Relaxed surfaces of BS (P-3c1)

Miller indices refer to the conventional cell with roughly a = 8.1 Å, c = 14.0 Å. A slab's termination, or an adsorbate's site, needn't be the most stable one. Unless it was free, the lattice is the bulk crystal's, which may come from another functional.

A (0001) slab (28 B and 28 S atoms), relaxed in r2SCAN+rVV10:
56
Lattice="8.0669 0 0 -4.0335 6.9862 0 0 0 24.0375" pbc="T T F"
S 6.337 0.332 6.797
S 1.153 1.332 6.797
S 4.033 2.329 6.797
S -1.152 3.326 6.796
S 1.73 4.325 6.796
S 4.61 5.322 6.797
S -0.577 6.321 6.796
B 0 0 7.631
B 2.88 0.998 7.633
B 5.762 1.995 7.633
B 0.577 2.996 7.632
B 3.458 3.992 7.633
B -1.728 4.989 7.632
B 1.151 5.988 7.632
B 0 0 9.329
B 2.882 0.998 9.332
B 5.762 1.997 9.332
B 0.578 2.996 9.33
B 3.456 3.991 9.332
B -1.728 4.988 9.33
B 1.15 5.989 9.33
S 4.611 0.666 10.169
S -0.573 1.665 10.163
S 2.305 2.66 10.169
S 5.185 3.66 10.169
S 0 4.657 10.17
S 2.878 5.657 10.163
S -2.305 6.65 10.163
S 1.729 0.336 13.875
S 6.911 1.329 13.875
S 4.033 2.329 13.867
S 1.151 3.326 13.868
S -1.729 4.326 13.868
S 3.46 5.321 13.875
S 0.577 6.32 13.868
B 0 0 14.709
B 5.184 0.998 14.707
B 2.305 1.998 14.707
B -0.577 2.995 14.705
B 4.611 3.991 14.707
B 1.728 4.989 14.705
B -1.151 5.989 14.705
B 0 0 16.407
B 5.184 0.998 16.405
B 2.306 1.997 16.405
B -0.576 2.994 16.404
B 4.61 3.991 16.405
B 1.729 4.991 16.404
B -1.153 5.988 16.404
S 3.456 0.665 17.241
S 0.577 1.664 17.241
S 5.763 2.661 17.241
S 2.881 3.661 17.241
S 0 4.657 17.24
S -2.881 5.655 17.241
S 2.304 6.654 17.241
